Relaxed structures from a DFT study of O on C's site in SiC (P63mc); 4H polytype, hexagonal (h) C site

They can include metastable forms, forms that only their symmetry keeps from distorting, and reference structures, such as a clean host or a free molecule. Many lattices were held, and may come from another functional.

A supercell with the defect (35 C, 1 O and 36 Si atoms, charge +2), relaxed in r2SCAN:
72
Lattice="9.228 0 0 4.614 7.9917 0 0 0 10.0714" pbc="T T T"
C 9.228 0.002 1.908
C 4.614 2.664 1.888
C 7.692 2.662 1.908
C 10.764 2.662 1.908
C 3.076 5.327 1.888
C 6.151 5.327 1.888
C 9.228 5.328 1.887
C 7.69 7.99 1.887
C 10.765 7.99 1.887
Si 9.23 1.778 2.387
Si 3.087 1.769 2.507
Si 6.145 1.769 2.507
Si 4.616 4.441 2.513
Si 7.695 4.453 2.507
Si 10.766 4.453 2.507
Si 6.166 7.102 2.507
Si 9.23 7.105 2.514
Si 12.294 7.102 2.507
C 3.068 1.773 4.406
C 6.172 1.773 4.405
O 9.234 1.782 4.417
C 4.62 4.446 4.41
C 7.71 4.438 4.406
C 10.757 4.438 4.405
C 6.159 7.126 4.405
C 9.234 7.109 4.41
C 12.309 7.125 4.406
Si 4.617 2.676 5.046
Si 3.086 5.326 5.046
Si 6.147 5.327 5.046
Si 1.636 2.722 5.073
Si 7.597 2.722 5.073
Si 9.23 5.343 5.051
Si 4.617 7.885 5.073
Si 7.703 7.989 5.051
Si 10.759 7.989 5.051
C 9.228 0.017 6.911
C 4.614 2.661 6.924
C 7.705 2.655 6.911
C 10.751 2.655 6.911
C 6.154 5.329 6.924
C 9.228 5.329 6.925
C 12.303 5.328 6.924
C 7.692 7.99 6.925
C 10.765 7.99 6.925
Si 1.547 0.879 7.559
Si 4.612 0.883 7.562
Si 7.676 0.879 7.559
Si 3.081 3.553 7.559
Si 6.143 3.553 7.559
Si 9.226 3.562 7.559
Si 4.612 6.205 7.559
Si 7.69 6.214 7.562
Si 10.761 6.214 7.562
C 1.531 0.883 9.446
C 4.607 0.882 9.449
C 7.684 0.883 9.446
C 9.222 3.546 9.446
C 7.684 6.211 9.449
C 10.759 6.211 9.449
C 3.066 3.545 9.45
C 6.149 3.545 9.45
C 4.607 6.214 9.45
Si 9.224 0 10.057
Si 4.61 2.656 10.069
Si 7.688 2.661 10.057
Si 10.761 2.66 10.057
Si 6.153 5.328 10.069
Si 9.224 5.33 10.068
Si 12.296 5.328 10.069
Si 7.69 7.987 10.068
Si 10.758 7.987 10.068

A supercell with the defect (127 C, 1 O and 128 Si atoms, charge +2), relaxed in r2SCAN:
256
Lattice="12.304 0 0 6.152 10.6556 0 0 0 20.1428" pbc="T T T"
C 6.152 -0.001 1.886
C 9.227 -0.001 1.887
C 12.304 0.002 1.908
C 4.612 2.663 1.889
C 7.691 2.663 1.889
C 10.768 2.663 1.908
C 13.839 2.662 1.908
C 3.075 5.327 1.889
C 6.151 5.327 1.888
C 9.229 5.327 1.889
C 12.304 5.33 1.887
C 4.614 7.993 1.889
C 7.689 7.992 1.889
C 10.766 7.992 1.886
C 13.842 7.992 1.886
C 9.229 10.654 1.887
Si 12.304 1.776 2.381
Si 3.088 1.768 2.507
Si 6.153 1.773 2.512
Si 9.218 1.769 2.507
Si 4.616 4.441 2.514
Si 7.689 4.441 2.514
Si 10.768 4.455 2.507
Si 13.841 4.454 2.507
Si 6.153 7.102 2.514
Si 9.232 7.106 2.512
Si 12.305 7.11 2.514
Si 15.378 7.106 2.512
Si 7.703 9.762 2.507
Si 10.772 9.766 2.514
Si 13.838 9.766 2.514
Si 16.906 9.762 2.507
C 3.06 1.769 4.406
C 6.154 1.774 4.409
C 9.248 1.77 4.406
O 12.305 1.777 4.419
C 4.614 4.44 4.41
C 7.693 4.441 4.41
C 10.783 4.431 4.406
C 13.828 4.431 4.406
C 6.154 7.107 4.411
C 9.233 7.107 4.409
C 12.306 7.105 4.41
C 15.378 7.107 4.409
C 7.69 9.788 4.406
C 10.767 9.77 4.41
C 13.845 9.77 4.41
C 16.922 9.788 4.406
Si 4.626 2.671 5.042
Si 7.68 2.672 5.042
Si 3.088 5.335 5.042
Si 6.152 5.328 5.039
Si 9.217 5.335 5.042
Si 12.305 5.343 5.049
Si 4.615 7.979 5.042
Si 7.691 7.979 5.042
Si 10.77 7.994 5.041
Si 13.841 7.994 5.041
Si 9.241 10.649 5.049
Si 15.369 10.65 5.049
Si 12.305 10.654 5.041
Si 1.635 2.72 5.075
Si 10.67 2.722 5.074
Si 6.154 10.544 5.074
C 6.152 -0.001 6.923
C 9.227 -0.001 6.924
C 12.304 0.017 6.91
C 4.613 2.662 6.921
C 7.691 2.662 6.921
C 10.781 2.655 6.91
C 13.827 2.655 6.91
C 6.152 5.328 6.922
C 9.23 5.328 6.921
C 12.304 5.33 6.924
C 15.378 5.328 6.921
C 7.691 7.993 6.921
C 10.767 7.992 6.923
C 13.842 7.992 6.923
C 16.917 7.993 6.921
C 9.23 10.654 6.924
Si 1.549 0.88 7.565
Si 4.618 0.885 7.563
Si 7.685 0.886 7.563
Si 10.753 0.88 7.565
Si 3.086 3.558 7.561
Si 6.151 3.553 7.562
Si 9.216 3.558 7.562
Si 12.303 3.565 7.565
Si 4.615 6.214 7.562
Si 7.687 6.214 7.562
Si 10.764 6.22 7.564
Si 13.842 6.22 7.563
Si 6.151 8.866 7.562
Si 9.231 8.876 7.564
Si 12.303 8.879 7.563
Si 15.375 8.876 7.563
C 1.535 0.887 9.444
C 4.612 0.886 9.448
C 7.688 0.886 9.448
C 10.765 0.887 9.443
C 3.07 3.548 9.443
C 6.15 3.55 9.447
C 9.23 3.548 9.443
C 12.302 3.549 9.444
C 4.612 6.214 9.447
C 7.688 6.214 9.447
C 10.764 6.214 9.448
C 13.839 6.214 9.448
C 6.15 8.882 9.443
C 9.226 8.878 9.448
C 12.302 8.878 9.449
C 15.378 8.878 9.448
Si -0.001 0 10.078
Si 1.536 2.663 10.078
Si 4.614 2.661 10.077
Si 7.688 2.661 10.077
Si 10.766 2.663 10.078
Si 6.151 5.327 10.077
Si 9.228 5.329 10.077
Si 12.303 5.33 10.078
Si 15.378 5.329 10.077
Si 7.691 7.991 10.077
Si 10.766 7.991 10.078
Si 13.84 7.991 10.078
Si 16.915 7.991 10.077
Si 9.229 10.653 10.078
Si 12.303 10.653 10.078
Si 15.377 10.653 10.078
C 0 0 11.958
C 3.075 0 11.959
C 6.152 0 11.96
C 9.228 0 11.959
C 1.537 2.663 11.958
C 4.613 2.664 11.958
C 7.69 2.664 11.958
C 10.766 2.663 11.958
C 3.076 5.327 11.958
C 6.152 5.328 11.959
C 9.227 5.327 11.958
C 12.304 5.327 11.959
C 4.615 7.992 11.958
C 7.689 7.992 11.958
C 10.765 7.991 11.96
C 13.842 7.991 11.96
Si 3.077 1.776 12.592
Si 6.153 1.777 12.592
Si 9.228 1.777 12.592
Si 12.305 1.776 12.592
Si 4.615 4.44 12.592
Si 7.69 4.441 12.592
Si 10.766 4.441 12.592
Si 13.843 4.441 12.592
Si 6.153 7.104 12.592
Si 9.228 7.104 12.592
Si 12.305 7.105 12.592
Si 15.381 7.104 12.592
Si 7.691 9.768 12.592
Si 10.767 9.768 12.592
Si 13.843 9.768 12.592
Si 16.918 9.768 12.592
C 3.078 1.778 14.484
C 6.154 1.778 14.484
C 9.23 1.778 14.484
C 12.306 1.778 14.484
C 4.616 4.442 14.484
C 7.692 4.442 14.484
C 10.768 4.441 14.484
C 13.844 4.441 14.484
C 6.154 7.105 14.484
C 9.229 7.105 14.484
C 12.306 7.105 14.484
C 15.383 7.105 14.484
C 7.692 9.769 14.484
C 10.768 9.769 14.484
C 13.844 9.769 14.484
C 16.92 9.769 14.484
Si 0.001 0 15.104
Si 3.077 0.001 15.105
Si 6.153 0.001 15.105
Si 9.229 0.001 15.105
Si 1.539 2.665 15.104
Si 4.615 2.665 15.106
Si 7.691 2.665 15.106
Si 10.767 2.665 15.104
Si 3.077 5.328 15.106
Si 6.153 5.329 15.106
Si 9.228 5.328 15.106
Si 12.305 5.329 15.105
Si 4.615 7.992 15.106
Si 7.691 7.992 15.106
Si 10.767 7.992 15.105
Si 13.843 7.992 15.105
C 0 0 16.997
C 3.076 0 16.996
C 6.152 0 16.995
C 9.228 0 16.996
C 1.538 2.664 16.997
C 4.614 2.664 16.997
C 7.69 2.664 16.997
C 10.766 2.664 16.997
C 3.076 5.328 16.997
C 6.152 5.328 16.997
C 9.228 5.328 16.997
C 12.304 5.328 16.996
C 4.615 7.992 16.997
C 7.69 7.992 16.997
C 10.766 7.992 16.995
C 13.842 7.992 16.995
Si 1.538 0.887 17.617
Si 4.614 0.887 17.62
Si 7.689 0.887 17.62
Si 10.764 0.887 17.617
Si 3.075 3.551 17.62
Si 6.151 3.552 17.621
Si 9.227 3.551 17.62
Si 12.303 3.553 17.617
Si 4.614 6.215 17.621
Si 7.689 6.215 17.621
Si 10.765 6.216 17.62
Si 13.841 6.216 17.62
Si 6.151 8.879 17.62
Si 9.228 8.878 17.62
Si 12.303 8.879 17.62
Si 15.379 8.879 17.62
C 1.537 0.886 19.521
C 4.612 0.886 19.519
C 7.688 0.886 19.519
C 10.763 0.886 19.521
C 3.073 3.55 19.525
C 6.15 3.55 19.521
C 9.226 3.55 19.525
C 12.302 3.551 19.521
C 4.612 6.214 19.521
C 7.688 6.214 19.521
C 10.764 6.214 19.519
C 13.84 6.214 19.519
C 6.15 8.878 19.525
C 9.226 8.878 19.519
C 12.302 8.878 19.518
C 15.378 8.878 19.519
Si 1.537 2.663 20.12
Si 4.615 2.661 20.136
Si 7.687 2.661 20.136
Si 10.764 2.663 20.12
Si 6.151 5.327 20.137
Si 9.227 5.33 20.136
Si 12.303 5.333 20.132
Si 15.378 5.33 20.136
Si 7.692 7.989 20.136
Si 10.767 7.992 20.135
Si 13.84 7.992 20.135
Si 16.914 7.99 20.136
Si 6.151 10.654 20.12
Si 9.232 10.652 20.132
Si 12.303 10.653 20.135
Si 15.374 10.652 20.132

A supercell with the defect (35 C, 1 O and 36 Si atoms, charge +2), relaxed in HSE06 with r2SCAN's correction to the forces for the k-mesh:
72
Lattice="9.2062 0 0 4.6031 7.9728 0 0 0 10.0483" pbc="T T T"
C 9.206 0.001 1.905
C 4.603 2.657 1.884
C 7.673 2.656 1.905
C 10.738 2.656 1.905
C 3.069 5.314 1.884
C 6.136 5.314 1.884
C 9.206 5.315 1.883
C 7.672 7.971 1.883
C 10.739 7.971 1.883
Si 9.208 1.773 2.386
Si 3.081 1.765 2.501
Si 6.13 1.765 2.501
Si 4.605 4.431 2.507
Si 7.676 4.444 2.501
Si 10.74 4.444 2.501
Si 6.152 7.084 2.501
Si 9.208 7.089 2.507
Si 12.265 7.084 2.501
C 3.061 1.768 4.395
C 6.157 1.768 4.395
O 9.212 1.777 4.408
C 4.609 4.435 4.4
C 7.692 4.428 4.395
C 10.731 4.428 4.395
C 6.144 7.109 4.395
C 9.212 7.093 4.399
C 12.28 7.109 4.395
Si 4.606 2.67 5.033
Si 3.079 5.314 5.033
Si 6.132 5.314 5.033
Si 9.209 5.33 5.039
Si 7.685 7.97 5.039
Si 10.733 7.97 5.039
Si 1.629 2.714 5.06
Si 7.582 2.714 5.06
Si 4.606 7.869 5.06
C 9.207 0.018 6.895
C 7.688 2.648 6.895
C 10.725 2.648 6.895
C 4.604 2.655 6.908
C 6.14 5.316 6.908
C 9.207 5.317 6.909
C 12.273 5.316 6.908
C 7.674 7.972 6.909
C 10.74 7.972 6.909
Si 1.543 0.877 7.543
Si 4.601 0.881 7.545
Si 7.658 0.877 7.543
Si 3.073 3.545 7.542
Si 6.129 3.545 7.542
Si 9.204 3.554 7.543
Si 4.601 6.191 7.542
Si 7.672 6.2 7.545
Si 10.736 6.2 7.545
C 1.527 0.881 9.426
C 4.596 0.88 9.427
C 7.666 0.881 9.426
C 3.059 3.536 9.429
C 6.134 3.536 9.429
C 9.2 3.538 9.426
C 4.597 6.2 9.429
C 7.666 6.196 9.427
C 10.734 6.196 9.427
Si 9.202 0 10.036
Si 4.6 2.65 10.045
Si 7.67 2.654 10.036
Si 10.735 2.654 10.036
Si 6.138 5.315 10.045
Si 9.203 5.318 10.044
Si 12.267 5.316 10.045
Si 7.672 7.968 10.044
Si 10.733 7.968 10.044

A supercell with the defect (35 C, 1 O and 36 Si atoms, charge +2), relaxed in PBEsol with r2SCAN's correction to the forces for the k-mesh:
72
Lattice="9.2371 0 0 4.6185 7.9995 0 0 0 10.0796" pbc="T T T"
C 0 0 1.911
C 1.539 2.665 1.911
C 4.618 2.667 1.889
C 7.698 2.665 1.911
C 3.08 5.332 1.889
C 6.157 5.332 1.889
C 9.237 5.333 1.888
C 7.698 7.998 1.888
C 10.775 7.998 1.888
Si 9.239 1.779 2.395
Si 3.091 1.771 2.508
Si 6.15 1.771 2.508
Si 4.621 4.446 2.514
Si 7.702 4.459 2.508
Si 10.777 4.459 2.508
Si 6.173 7.108 2.508
Si 9.239 7.112 2.515
Si 12.306 7.107 2.508
C 3.073 1.774 4.408
C 6.177 1.774 4.408
O 9.242 1.783 4.418
C 7.718 4.445 4.408
C 10.768 4.445 4.408
C 4.625 4.45 4.413
C 6.167 7.133 4.408
C 9.243 7.117 4.413
C 12.32 7.132 4.408
Si 4.622 2.679 5.049
Si 3.09 5.332 5.049
Si 6.153 5.332 5.049
Si 1.637 2.725 5.077
Si 7.606 2.724 5.076
Si 9.24 5.349 5.055
Si 4.621 7.895 5.076
Si 7.711 7.997 5.055
Si 10.769 7.997 5.055
C 9.238 0.018 6.918
C 4.619 2.664 6.93
C 7.714 2.657 6.918
C 10.761 2.657 6.918
C 6.16 5.334 6.93
C 9.238 5.334 6.931
C 12.315 5.334 6.93
C 7.7 7.998 6.931
C 10.776 7.998 6.931
Si 1.549 0.879 7.567
Si 4.616 0.884 7.568
Si 7.684 0.88 7.567
Si 3.083 3.556 7.565
Si 6.15 3.556 7.565
Si 9.235 3.566 7.567
Si 4.616 6.212 7.565
Si 7.698 6.221 7.568
Si 10.772 6.22 7.568
C 1.532 0.883 9.456
C 4.611 0.883 9.456
C 7.691 0.884 9.456
C 3.068 3.547 9.458
C 6.155 3.548 9.458
C 9.23 3.55 9.456
C 4.612 6.221 9.458
C 7.691 6.217 9.456
C 10.769 6.217 9.456
Si 9.233 0 10.068
Si 4.614 2.659 10.076
Si 7.696 2.663 10.068
Si 10.77 2.662 10.068
Si 6.159 5.333 10.076
Si 9.233 5.335 10.076
Si 12.307 5.333 10.076
Si 7.698 7.995 10.076
Si 10.769 7.995 10.076
